Relaxed structures from a DFT study of these cases:
- Ni in place of one Rh atom 0.5 Å below the Si-terminated MnP-type RhSi(011) surface; axes b < a < c
- Ni in place of one Rh atom 0.8 Å below the Si-terminated MnP-type RhSi(011) surface; axes b < a < c
- Ni in place of one Rh atom 3.3 Å below the Si-terminated MnP-type RhSi(011) surface; axes b < a < c

They can include metastable forms, forms that only their symmetry keeps from distorting, and reference structures, such as a clean host or a free molecule. Many lattices were held, and may come from another functional. Learned potentials proposed many of the starting structures, and made any amorphous part.

A slab (1 Ni, 31 Rh and 32 Si atoms), relaxed in rev-vdW-DF2 with the first 20 atoms held:
64
Lattice="9.0261 0 0 -2.1576 8.7645 0 0 0 23.6" pbc="T T F"
Si 0.008 1.305 5.5
Si 6.682 4.062 5.5
Si 3.442 5.688 5.5
Si 1.09 8.444 5.5
Rh -0.078 3.615 6.226
Rh 4.418 3.594 6.226
Rh -1.174 7.976 6.226
Rh 3.356 7.998 6.226
Rh 2.271 1.739 6.491
Rh 6.801 1.761 6.491
Rh 1.209 6.143 6.491
Rh 5.705 6.121 6.491
Si 4.537 1.292 7.217
Si 2.185 4.05 7.217
Si -1.054 5.675 7.217
Si 5.619 8.432 7.217
Si 1.077 0.468 8.293
Si 7.751 3.225 8.293
Si 4.511 4.85 8.293
Si 2.159 7.607 8.293
Rh 5.503 2.734 9.058
Rh 1.019 2.767 9.059
Rh -0.09 7.117 9.057
Rh 4.454 7.149 9.055
Rh 3.349 0.878 9.282
Rh 7.896 0.923 9.28
Rh 2.301 5.305 9.277
Rh 6.782 5.262 9.278
Si 5.633 0.441 9.995
Si 3.268 3.194 9.998
Si 0.039 4.827 10
Si 6.704 7.574 10.004
Si -0.193 2.374 11.108
Si 5.602 4.01 11.102
Si 3.24 6.749 11.104
Si 0.002 8.385 11.109
Rh 2.067 1.934 11.834
Rh 6.568 1.905 11.821
Rh 0.973 6.286 11.823
Rh 5.504 6.314 11.831
Rh 4.421 0.045 12.023
Rh 8.954 0.074 12.038
Rh 7.852 4.436 12.03
Rh 3.364 4.451 12.04
Si 4.348 2.352 12.746
Si 1.096 3.996 12.802
Si -1.258 6.739 12.798
Si 4.534 8.369 12.791
Si 0.944 1.415 13.974
Si 6.794 3.134 13.96
Si 4.385 5.765 13.97
Si 1.213 7.509 13.965
Rh 3.319 1.108 14.543
Rh 7.703 0.951 14.597
Rh 2.149 5.3 14.609
Rh 6.702 5.417 14.588
Ni 4.533 3.54 14.708
Rh 0 3.517 14.83
Rh -1.055 7.927 14.826
Rh 3.428 7.899 14.812
Si 5.505 1.471 15.298
Si 2.3 3.079 15.322
Si -0.073 5.833 15.338
Si 5.695 7.446 15.335

A slab (1 Ni, 31 Rh and 32 Si atoms), relaxed in rev-vdW-DF2 with the first 20 atoms held:
64
Lattice="9.0261 0 0 -2.1576 8.7645 0 0 0 23.6" pbc="T T F"
Si 0.008 1.305 5.5
Si 6.682 4.062 5.5
Si 3.442 5.688 5.5
Si 1.09 8.444 5.5
Rh -0.078 3.615 6.226
Rh 4.418 3.594 6.226
Rh -1.174 7.976 6.226
Rh 3.356 7.998 6.226
Rh 2.271 1.739 6.491
Rh 6.801 1.761 6.491
Rh 1.209 6.143 6.491
Rh 5.705 6.121 6.491
Si 4.537 1.292 7.217
Si 2.185 4.05 7.217
Si -1.054 5.675 7.217
Si 5.619 8.432 7.217
Si 1.077 0.468 8.293
Si 7.751 3.225 8.293
Si 4.511 4.85 8.293
Si 2.159 7.607 8.293
Rh 5.502 2.735 9.06
Rh 1.018 2.768 9.054
Rh -0.092 7.116 9.051
Rh 4.455 7.148 9.062
Rh 3.347 0.88 9.274
Rh 7.895 0.922 9.279
Rh 2.305 5.303 9.281
Rh 6.78 5.261 9.279
Si 5.632 0.444 9.996
Si 3.271 3.196 10.005
Si 0.038 4.825 9.989
Si 6.703 7.574 10.006
Si -0.195 2.369 11.104
Si 5.597 4.007 11.111
Si 3.244 6.753 11.111
Si 0.005 8.386 11.101
Rh 2.079 1.933 11.814
Rh 6.565 1.909 11.831
Rh 0.975 6.288 11.819
Rh 5.507 6.316 11.837
Rh 4.423 0.05 12.018
Rh 8.956 0.076 12.04
Rh 7.857 4.435 12.022
Rh 3.356 4.465 12.062
Si 4.339 2.349 12.785
Si 1.101 3.993 12.76
Si -1.251 6.741 12.784
Si 4.528 8.374 12.809
Si 0.963 1.413 13.961
Si 6.828 3.126 13.968
Si 4.36 5.803 13.979
Si 1.256 7.481 13.954
Ni 2.123 5.341 14.522
Rh 7.725 0.941 14.592
Rh 3.31 1.041 14.578
Rh 6.732 5.433 14.572
Rh 0.056 3.57 14.813
Rh 4.512 3.57 14.795
Rh -1.037 7.926 14.81
Rh 3.439 7.871 14.854
Si 5.523 1.458 15.331
Si 2.285 3.083 15.297
Si -0.043 5.847 15.295
Si 5.724 7.441 15.348

A slab (1 Ni, 31 Rh and 32 Si atoms), relaxed in rev-vdW-DF2 with the first 20 atoms held:
64
Lattice="9.0261 0 0 -2.1576 8.7645 0 0 0 23.6" pbc="T T F"
Si 0.008 1.305 5.5
Si 6.682 4.062 5.5
Si 3.442 5.688 5.5
Si 1.09 8.444 5.5
Rh -0.078 3.615 6.226
Rh 4.418 3.594 6.226
Rh -1.174 7.976 6.226
Rh 3.356 7.998 6.226
Rh 2.271 1.739 6.491
Rh 6.801 1.761 6.491
Rh 1.209 6.143 6.491
Rh 5.705 6.121 6.491
Si 4.537 1.292 7.217
Si 2.185 4.05 7.217
Si -1.054 5.675 7.217
Si 5.619 8.432 7.217
Si 1.077 0.468 8.293
Si 7.751 3.225 8.293
Si 4.511 4.85 8.293
Si 2.159 7.607 8.293
Rh 5.504 2.732 9.058
Rh 1.021 2.763 9.06
Rh -0.084 7.113 9.055
Rh 4.446 7.152 9.069
Rh 3.344 0.883 9.265
Rh 7.888 0.918 9.283
Rh 2.307 5.302 9.284
Rh 6.785 5.261 9.285
Si 5.605 0.44 10.024
Si 3.274 3.189 9.997
Si 0.044 4.824 9.996
Si 6.713 7.576 9.999
Si -0.188 2.359 11.105
Si 5.607 4 11.105
Si 3.253 6.763 11.115
Si 0.038 8.388 11.098
Rh 2.112 1.906 11.819
Rh 6.545 1.864 11.817
Rh 1.01 6.328 11.822
Rh 5.511 6.315 11.84
Ni 4.453 0.029 12.031
Rh 8.958 0.074 12.024
Rh 7.875 4.425 12.028
Rh 3.372 4.456 12.027
Si 4.352 2.331 12.766
Si 1.117 3.984 12.792
Si -1.236 6.745 12.787
Si 4.526 8.372 12.805
Si 0.966 1.389 13.961
Si 6.827 3.101 13.969
Si 4.401 5.778 13.98
Si 1.249 7.482 13.956
Rh 3.328 1.019 14.501
Rh 7.731 0.915 14.586
Rh 2.143 5.296 14.583
Rh 6.749 5.418 14.561
Rh 0.021 3.49 14.819
Rh 4.556 3.522 14.799
Rh -1.026 7.909 14.818
Rh 3.453 7.871 14.844
Si 5.533 1.43 15.33
Si 2.297 3.028 15.314
Si -0.049 5.813 15.338
Si 5.737 7.427 15.336
